Relaxed crystal structures

HfZr2N3 (P-3m1), relaxed in PBEsol:
{"group": "P-3m1", "cell": {"a": 3.206, "c": 7.862}, "sites": [["Hf", "1a", 0, 0, 0], ["Zr", "2d", "1/3", "2/3", 0.3341], ["N", "1b", 0, 0, 0.5], ["N", "2d", "1/3", "2/3", 0.8392]]}
